Relaxed structures: P6/mmm SrPd5(10-10) on R-3m KNdS2(0001)

5 cells of SrPd5(10-10) on 8 of KNdS2(0001), with [1-213] along [1-100]; the film is strained by +4.0% and −1.9% in the plane and −0.7% along its normal. The learned potential PET-MAD placed the film on the substrate, for up to three pairs of terminations. DFT then relaxed up to 6 Å on each side of the interface, with the rest of the substrate held and the rest of the film rigid, and the same atoms of each slab alone.

The interface (24 K, 24 Nd, 75 Pd, 48 S and 15 Sr atoms), relaxed in r2SCAN+rVV10:
186
Lattice="-6.2582 -3.6132 0 8.3442 -14.4526 0 0 0 50.4" pbc="T T F"
K 4.143 -14.469 7.185
K 2.056 -10.856 7.185
K -0.03 -7.243 7.185
K -2.116 -3.63 7.185
S 6.231 -15.671 8.96
S 2.103 -15.645 9.024
S 4.145 -12.057 8.96
S 0.016 -12.032 9.024
S -2.07 -8.419 9.024
S 2.059 -8.444 8.96
S -4.156 -4.806 9.024
S -0.027 -4.831 8.96
Nd 6.271 -13.24 10.537
Nd 4.185 -9.627 10.537
Nd 2.099 -6.014 10.537
Nd 0.013 -2.401 10.537
Nd 4.155 -16.869 10.618
Nd 2.069 -13.256 10.618
Nd -0.017 -9.642 10.618
Nd -2.103 -6.029 10.618
S 4.194 -14.437 12.17
S 6.234 -10.852 12.166
S 2.108 -10.824 12.17
S 0.022 -7.211 12.17
S 4.148 -7.239 12.166
S -2.064 -3.598 12.17
S 2.062 -3.626 12.166
S -0.024 -0.013 12.166
K 2.086 -15.657 14.242
K 0 -12.044 14.242
K 4.172 -12.044 14.242
K -2.086 -8.431 14.242
K 2.086 -8.431 14.242
K -4.172 -4.818 14.242
K 0 -4.818 14.242
K -2.086 -1.204 14.242
S 2.086 -13.248 16.35
S 6.258 -13.248 16.35
S 0 -9.635 16.35
S 4.172 -9.635 16.35
S -2.086 -6.022 16.35
S 2.086 -6.022 16.35
S -4.172 -2.409 16.35
S 0 -2.409 16.35
Nd 4.172 -14.453 17.887
Nd 2.086 -10.839 17.887
Nd 6.258 -10.839 17.887
Nd 0 -7.226 17.887
Nd 4.172 -7.226 17.887
Nd -2.086 -3.613 17.887
Nd 2.086 -3.613 17.887
Nd 0 0 17.887
S 2.086 -15.657 19.424
S 0 -12.044 19.424
S 4.172 -12.044 19.424
S -2.086 -8.431 19.424
S 2.086 -8.431 19.424
S -4.172 -4.818 19.424
S 0 -4.818 19.424
S -2.086 -1.204 19.424
K 2.086 -13.248 21.532
K 6.258 -13.248 21.532
K 0 -9.635 21.532
K 4.172 -9.635 21.532
K -2.086 -6.022 21.532
K 2.086 -6.022 21.532
K -4.172 -2.409 21.532
K 0 -2.409 21.532
S 2.098 -18.05 23.641
S 0.021 -14.454 23.636
S 4.143 -14.473 23.628
S -2.075 -10.818 23.636
S 2.072 -10.844 23.613
S -4.141 -7.221 23.633
S -0.02 -7.243 23.622
S -2.098 -3.616 23.611
Nd 0.019 -4.813 25.141
Nd 2.055 -15.681 25.242
Nd 6.263 -15.647 25.168
Nd -0.014 -12.046 25.21
Nd 4.182 -12.044 25.152
Nd -2.104 -8.442 25.241
Nd 2.097 -8.42 25.16
Nd -4.174 -4.819 25.218
S 4.165 -9.645 26.637
S 0.001 -2.417 26.627
S 6.201 -13.273 26.7
S 2.088 -13.223 26.69
S 0.039 -9.632 26.704
S -2.057 -5.992 26.697
S 2.048 -6.035 26.69
S -4.136 -2.409 26.713
K 2.231 -10.805 28.631
K -0.081 -7.265 28.633
K -1.882 -3.562 28.646
K 3.949 -14.522 28.661
Pd 0.141 -13.558 30.983
Pd 1.836 -4.895 31
Pd 5.658 -14.257 31.22
Pd 0.986 -9.228 31.225
Pd -3.653 -4.191 31.201
Pd 4.662 -11.907 31.643
Pd -2.671 -6.545 31.643
Pd 3.853 -16.249 31.682
Pd 1.103 -15.858 31.674
Pd 1.872 -11.623 31.723
Pd -0.773 -11.238 31.661
Pd 2.755 -7.217 31.663
Pd 0.89 -2.582 31.671
Pd -1.868 -2.198 31.707
Pd 0.116 -6.839 31.75
Pd 3.651 -9.587 32.3
Pd -1.671 -8.868 32.321
Pd -0.931 -4.535 32.345
Pd -0.046 -0.19 32.282
Pd 2.931 -13.915 32.357
Sr 0.15 -13.564 33.94
Pd 4.122 -7.424 33.944
Sr 1.838 -4.875 33.947
Pd 2.453 -16.094 33.95
Sr 5.601 -14.27 34.039
Pd 3.314 -11.744 33.955
Sr 0.999 -9.222 34.046
Pd -1.335 -6.698 33.96
Sr -3.605 -4.161 34.028
Pd -0.454 -2.356 33.953
Pd 2.859 -13.92 35.473
Pd 3.72 -9.584 35.491
Pd -1.731 -8.867 35.483
Pd -0.873 -4.528 35.477
Pd -0.046 -0.191 35.493
Pd 3.809 -16.27 36.257
Pd 1.098 -15.908 36.255
Pd 4.644 -11.934 36.257
Pd 1.932 -11.572 36.255
Pd -0.78 -11.212 36.257
Pd 2.767 -7.237 36.255
Pd 0.054 -6.876 36.257
Pd -2.657 -6.514 36.255
Pd 0.889 -2.54 36.257
Pd -1.822 -2.178 36.255
Pd 5.58 -14.282 37.036
Pd 0.156 -13.559 37.036
Pd 0.991 -9.223 37.036
Pd 1.825 -4.888 37.036
Pd -3.599 -4.165 37.036
Sr 2.871 -13.909 38.549
Sr 3.706 -9.573 38.549
Sr -1.718 -8.85 38.549
Sr -0.883 -4.514 38.549
Sr -0.049 -0.179 38.549
Pd 6.002 -12.114 38.555
Pd 0.578 -11.392 38.555
Pd 1.412 -7.056 38.555
Pd -4.012 -6.333 38.555
Pd -3.177 -1.997 38.555
Pd 5.582 -14.281 40.042
Pd 0.159 -13.559 40.042
Pd 0.993 -9.223 40.042
Pd 1.828 -4.887 40.042
Pd -3.596 -4.165 40.042
Pd 3.816 -16.267 40.868
Pd 1.098 -15.906 40.87
Pd 4.65 -11.931 40.868
Pd 1.932 -11.57 40.87
Pd -0.774 -11.209 40.868
Pd 2.767 -7.235 40.87
Pd 0.061 -6.873 40.868
Pd -2.657 -6.512 40.87
Pd 0.895 -2.537 40.868
Pd -1.823 -2.176 40.87
Pd 2.875 -13.918 41.647
Pd 3.71 -9.583 41.647
Pd -1.714 -8.86 41.647
Pd -0.879 -4.524 41.647
Pd -0.045 -0.189 41.647
Sr 5.588 -14.274 43.011
Sr 0.164 -13.552 43.011
Sr 0.999 -9.216 43.011
Sr 1.833 -4.88 43.011
Sr -3.591 -4.158 43.011
Pd 2.456 -16.084 43.175
Pd 3.29 -11.748 43.175
Pd 4.124 -7.412 43.175
Pd -1.299 -6.69 43.175
Pd -0.465 -2.354 43.175

The strained slab of P6/mmm SrPd5(10-10) alone (75 Pd and 15 Sr atoms), relaxed in r2SCAN+rVV10:
90
Lattice="-6.2582 -3.6132 0 8.3442 -14.4526 0 0 0 25.6" pbc="T T F"
Pd 5.578 -14.287 6.782
Pd 0.155 -13.564 6.782
Pd 0.989 -9.229 6.782
Pd 1.824 -4.893 6.782
Pd -3.6 -4.17 6.782
Pd 3.829 -16.271 7.361
Pd 1.069 -15.915 7.364
Pd 4.663 -11.936 7.361
Pd 1.903 -11.579 7.364
Pd -0.76 -11.213 7.361
Pd 2.738 -7.243 7.364
Pd 0.074 -6.877 7.361
Pd -2.686 -6.521 7.364
Pd 0.909 -2.542 7.361
Pd -1.851 -2.185 7.364
Pd 2.868 -13.925 7.992
Pd 3.702 -9.589 7.992
Pd -1.721 -8.867 7.992
Pd -0.887 -4.531 7.992
Pd -0.052 -0.195 7.992
Pd 2.451 -16.092 9.628
Pd 3.285 -11.757 9.628
Pd 4.12 -7.421 9.628
Pd -1.304 -6.698 9.628
Pd -0.47 -2.363 9.628
Sr 5.579 -14.28 9.66
Sr 0.156 -13.557 9.66
Sr 0.99 -9.222 9.66
Sr 1.824 -4.886 9.66
Sr -3.599 -4.163 9.66
Pd 2.866 -13.924 11.155
Pd 3.701 -9.589 11.155
Pd -1.723 -8.866 11.155
Pd -0.889 -4.53 11.155
Pd -0.054 -0.194 11.155
Pd 3.805 -16.273 11.929
Pd 1.094 -15.911 11.927
Pd 4.639 -11.937 11.929
Pd 1.928 -11.575 11.927
Pd -0.784 -11.215 11.929
Pd 2.763 -7.239 11.927
Pd 0.05 -6.879 11.929
Pd -2.661 -6.517 11.927
Pd 0.885 -2.543 11.929
Pd -1.827 -2.181 11.927
Pd 5.576 -14.285 12.708
Pd 0.152 -13.562 12.708
Pd 0.986 -9.226 12.708
Pd 1.821 -4.89 12.708
Pd -3.603 -4.168 12.708
Sr 2.867 -13.911 14.221
Pd 5.997 -12.117 14.227
Pd 0.574 -11.394 14.227
Sr 3.702 -9.576 14.221
Sr -1.722 -8.853 14.221
Pd 1.408 -7.059 14.227
Pd -4.016 -6.336 14.227
Sr -0.888 -4.517 14.221
Pd -3.181 -2 14.227
Sr -0.053 -0.181 14.221
Pd 5.578 -14.284 15.715
Pd 0.155 -13.561 15.715
Pd 0.989 -9.226 15.715
Pd 1.824 -4.89 15.715
Pd -3.6 -4.167 15.715
Pd 3.811 -16.27 16.54
Pd 1.094 -15.909 16.542
Pd 4.646 -11.934 16.54
Pd 1.928 -11.573 16.542
Pd -0.778 -11.211 16.54
Pd 2.763 -7.237 16.542
Pd 0.057 -6.876 16.54
Pd -2.661 -6.515 16.542
Pd 0.891 -2.54 16.54
Pd -1.827 -2.179 16.542
Pd 2.871 -13.921 17.319
Pd 3.706 -9.585 17.319
Pd -1.718 -8.863 17.319
Pd -0.884 -4.527 17.319
Pd -0.049 -0.191 17.319
Sr 5.584 -14.277 18.683
Sr 0.16 -13.555 18.683
Sr 0.995 -9.219 18.683
Sr 1.829 -4.883 18.683
Sr -3.595 -4.16 18.683
Pd 2.451 -16.086 18.848
Pd 3.286 -11.751 18.848
Pd 4.12 -7.415 18.848
Pd -1.303 -6.692 18.848
Pd -0.469 -2.356 18.848

The interface (24 K, 24 Nd, 75 Pd, 48 S and 15 Sr atoms), relaxed in r2SCAN+rVV10:
186
Lattice="-6.2582 -3.6132 0 8.3442 -14.4526 0 0 0 50.4" pbc="T T F"
K 4.143 -14.469 7.151
K 2.056 -10.856 7.151
K -0.03 -7.243 7.151
K -2.116 -3.63 7.151
S 6.231 -15.671 8.926
S 4.145 -12.057 8.926
S 2.059 -8.444 8.926
S -0.027 -4.831 8.926
S 2.103 -15.645 8.991
S 0.016 -12.032 8.991
S -2.07 -8.419 8.991
S -4.156 -4.806 8.991
Nd 6.271 -13.24 10.504
Nd 4.185 -9.627 10.504
Nd 2.099 -6.014 10.504
Nd 0.013 -2.401 10.504
Nd 4.155 -16.869 10.584
Nd 2.069 -13.256 10.584
Nd -0.017 -9.642 10.584
Nd -2.103 -6.029 10.584
S 4.194 -14.437 12.136
S 6.234 -10.852 12.133
S 2.108 -10.824 12.136
S 0.022 -7.211 12.136
S 4.148 -7.239 12.133
S -2.064 -3.598 12.136
S 2.062 -3.626 12.133
S -0.024 -0.013 12.133
K 2.086 -15.657 14.209
K 0 -12.044 14.209
K 4.172 -12.044 14.209
K -2.086 -8.431 14.209
K 2.086 -8.431 14.209
K -4.172 -4.818 14.209
K 0 -4.818 14.209
K -2.086 -1.204 14.209
S 2.086 -13.248 16.316
S 6.258 -13.248 16.316
S 0 -9.635 16.316
S 4.172 -9.635 16.316
S -2.086 -6.022 16.316
S 2.086 -6.022 16.316
S -4.172 -2.409 16.316
S 0 -2.409 16.316
Nd 4.172 -14.453 17.853
Nd 2.086 -10.839 17.853
Nd 6.258 -10.839 17.853
Nd 0 -7.226 17.853
Nd 4.172 -7.226 17.853
Nd -2.086 -3.613 17.853
Nd 2.086 -3.613 17.853
Nd 0 0 17.853
S 2.086 -15.657 19.391
S 0 -12.044 19.391
S 4.172 -12.044 19.391
S -2.086 -8.431 19.391
S 2.086 -8.431 19.391
S -4.172 -4.818 19.391
S 0 -4.818 19.391
S -2.086 -1.204 19.391
K 2.086 -13.248 21.498
K 6.258 -13.248 21.498
K 0 -9.635 21.498
K 4.172 -9.635 21.498
K -2.086 -6.022 21.498
K 2.086 -6.022 21.498
K -4.172 -2.409 21.498
K 0 -2.409 21.498
S 4.176 -14.454 23.611
S 0.004 -14.437 23.614
S 2.067 -10.864 23.621
S -2.055 -10.844 23.602
S -4.166 -7.197 23.63
S 0.003 -7.213 23.602
S -6.22 -3.631 23.628
S -2.102 -3.637 23.652
Nd 2.118 -8.427 25.107
Nd -2.055 -1.197 25.138
Nd 2.076 -15.662 25.155
Nd -0.034 -12.071 25.195
Nd 4.19 -12.029 25.15
Nd -2.082 -8.426 25.154
Nd -4.189 -4.848 25.232
Nd 0.029 -4.806 25.169
S 6.287 -13.236 26.64
S 2.141 -6.02 26.624
S 4.155 -16.836 26.695
S 2.108 -13.262 26.711
S -0.006 -9.618 26.661
S 4.129 -9.644 26.739
S -2.019 -6.06 26.755
S -0.027 -2.417 26.769
K 4.324 -14.408 28.426
K 1.869 -10.886 28.48
K 0.322 -7.252 28.474
K -2.234 -3.655 28.463
Pd 5.786 -14.28 31.104
Pd 0.408 -13.638 31.052
Pd 1.136 -9.246 31.064
Sr 4.278 -7.46 31.109
Pd 1.933 -4.896 31.061
Pd -3.465 -4.261 31.129
Sr 2.561 -16.215 31.241
Sr -0.192 -2.317 31.219
Sr 3.56 -11.787 31.423
Sr -1.274 -6.731 31.418
Pd 0.701 -11.423 32.535
Pd 1.601 -7.101 32.55
Pd -2.984 -2.041 32.537
Pd 6.243 -12.15 32.689
Pd -3.925 -6.382 32.714
Pd 7.109 -14.536 33.413
Pd 4.412 -14.156 33.411
Pd 1.706 -13.738 33.39
Pd 5.241 -9.793 33.356
Pd 2.514 -9.462 33.377
Pd -0.197 -9.069 33.388
Pd -2.922 -8.74 33.371
Pd 0.614 -4.787 33.392
Pd -2.088 -4.381 33.431
Pd -4.777 -3.983 33.43
Pd 4.292 -7.461 34.188
Pd -0.268 -2.413 34.245
Pd 2.581 -16.112 34.252
Pd 3.488 -11.789 34.312
Pd -1.155 -6.743 34.316
Pd 3.039 -13.966 35.718
Sr 6.173 -12.145 35.732
Sr 0.737 -11.426 35.678
Pd 3.883 -9.602 35.704
Pd -1.559 -8.93 35.708
Sr 1.59 -7.104 35.683
Sr -3.85 -6.382 35.739
Pd -0.708 -4.561 35.722
Sr -3.011 -2.035 35.684
Pd 0.116 -0.232 35.72
Pd 2.621 -16.13 37.22
Pd 3.456 -11.794 37.22
Pd 4.29 -7.458 37.22
Pd -1.133 -6.735 37.22
Pd -0.299 -2.4 37.22
Pd 7.108 -14.504 38.002
Pd 4.395 -14.143 38.003
Pd 1.684 -13.781 38.002
Pd 5.23 -9.807 38.003
Pd 2.519 -9.445 38.002
Pd -0.194 -9.085 38.003
Pd -2.905 -8.723 38.002
Pd 0.64 -4.749 38.003
Pd -2.071 -4.387 38.002
Pd -4.783 -4.026 38.003
Pd 6.166 -12.155 38.775
Pd 0.742 -11.433 38.775
Pd 1.576 -7.097 38.775
Pd -3.848 -6.374 38.775
Pd -3.013 -2.039 38.775
Sr 2.621 -16.125 40.277
Pd 5.755 -14.324 40.301
Pd 0.331 -13.601 40.301
Sr 3.456 -11.789 40.277
Pd 1.165 -9.265 40.301
Sr 4.29 -7.454 40.277
Sr -1.134 -6.731 40.277
Pd 2 -4.93 40.301
Pd -3.424 -4.207 40.301
Sr -0.299 -2.395 40.277
Pd 6.174 -12.156 41.954
Pd 0.751 -11.433 41.954
Pd 1.585 -7.098 41.954
Pd -3.839 -6.375 41.954
Pd -3.004 -2.039 41.954
Pd 7.131 -14.504 42.589
Pd 4.375 -14.145 42.586
Pd 1.707 -13.781 42.589
Pd 5.209 -9.809 42.586
Pd 2.541 -9.445 42.589
Pd -0.214 -9.086 42.586
Pd -2.883 -8.723 42.589
Pd 0.62 -4.751 42.586
Pd -2.048 -4.387 42.589
Pd -4.804 -4.028 42.586
Pd 2.624 -16.132 43.172
Pd 3.458 -11.796 43.172
Pd 4.293 -7.46 43.172
Pd -1.131 -6.737 43.172
Pd -0.297 -2.402 43.172

The strained slab of P6/mmm SrPd5(10-10) alone (75 Pd and 15 Sr atoms), relaxed in r2SCAN+rVV10:
90
Lattice="-6.2582 -3.6132 0 8.3442 -14.4526 0 0 0 25.6" pbc="T T F"
Pd 5.759 -14.329 6.753
Pd 0.335 -13.607 6.753
Pd 1.169 -9.271 6.753
Pd 2.004 -4.935 6.753
Pd -3.42 -4.212 6.753
Sr 2.63 -16.134 6.954
Sr 3.465 -11.798 6.954
Sr 4.299 -7.463 6.954
Sr -1.125 -6.74 6.954
Sr -0.29 -2.404 6.954
Pd 6.176 -12.161 8.282
Pd 0.752 -11.439 8.282
Pd 1.587 -7.103 8.282
Pd -3.837 -6.38 8.282
Pd -3.003 -2.045 8.282
Pd 7.113 -14.513 9.069
Pd 4.405 -14.145 9.07
Pd 1.689 -13.79 9.069
Pd 5.24 -9.81 9.07
Pd 2.524 -9.455 9.069
Pd -0.184 -9.087 9.07
Pd -2.9 -8.732 9.069
Pd 0.651 -4.751 9.07
Pd -2.066 -4.396 9.069
Pd -4.773 -4.029 9.07
Pd 2.629 -16.136 9.927
Pd 3.463 -11.8 9.927
Pd 4.298 -7.465 9.927
Pd -1.126 -6.742 9.927
Pd -0.292 -2.406 9.927
Pd 3.046 -13.969 11.387
Sr 6.175 -12.159 11.378
Sr 0.751 -11.437 11.378
Pd 3.881 -9.633 11.387
Pd -1.543 -8.91 11.387
Sr 1.586 -7.101 11.378
Sr -3.838 -6.378 11.378
Pd -0.709 -4.574 11.387
Sr -3.004 -2.043 11.378
Pd 0.126 -0.239 11.387
Pd 2.627 -16.137 12.894
Pd 3.462 -11.801 12.894
Pd 4.296 -7.465 12.894
Pd -1.128 -6.742 12.894
Pd -0.293 -2.407 12.894
Pd 7.114 -14.511 13.676
Pd 4.401 -14.15 13.678
Pd 1.69 -13.788 13.676
Pd 5.235 -9.815 13.678
Pd 2.524 -9.452 13.676
Pd -0.189 -9.092 13.678
Pd -2.9 -8.73 13.676
Pd 0.646 -4.756 13.678
Pd -2.065 -4.394 13.676
Pd -4.778 -4.033 13.678
Pd 6.171 -12.162 14.45
Pd 0.748 -11.44 14.45
Pd 1.582 -7.104 14.45
Pd -3.842 -6.381 14.45
Pd -3.007 -2.046 14.45
Sr 2.627 -16.132 15.952
Pd 5.76 -14.331 15.975
Pd 0.337 -13.608 15.975
Sr 3.461 -11.796 15.952
Pd 1.171 -9.273 15.975
Sr 4.296 -7.461 15.952
Sr -1.128 -6.738 15.952
Pd 2.006 -4.937 15.975
Pd -3.418 -4.214 15.975
Sr -0.294 -2.402 15.952
Pd 6.18 -12.163 17.629
Pd 0.756 -11.44 17.629
Pd 1.591 -7.105 17.629
Pd -3.833 -6.382 17.629
Pd -2.999 -2.046 17.629
Pd 7.136 -14.511 18.264
Pd 4.381 -14.152 18.261
Pd 1.713 -13.788 18.264
Pd 5.215 -9.816 18.261
Pd 2.547 -9.453 18.264
Pd -0.209 -9.094 18.261
Pd -2.877 -8.73 18.264
Pd 0.626 -4.758 18.261
Pd -2.042 -4.394 18.264
Pd -4.798 -4.035 18.261
Pd 2.629 -16.139 18.846
Pd 3.464 -11.803 18.846
Pd 4.298 -7.467 18.846
Pd -1.126 -6.745 18.846
Pd -0.291 -2.409 18.846
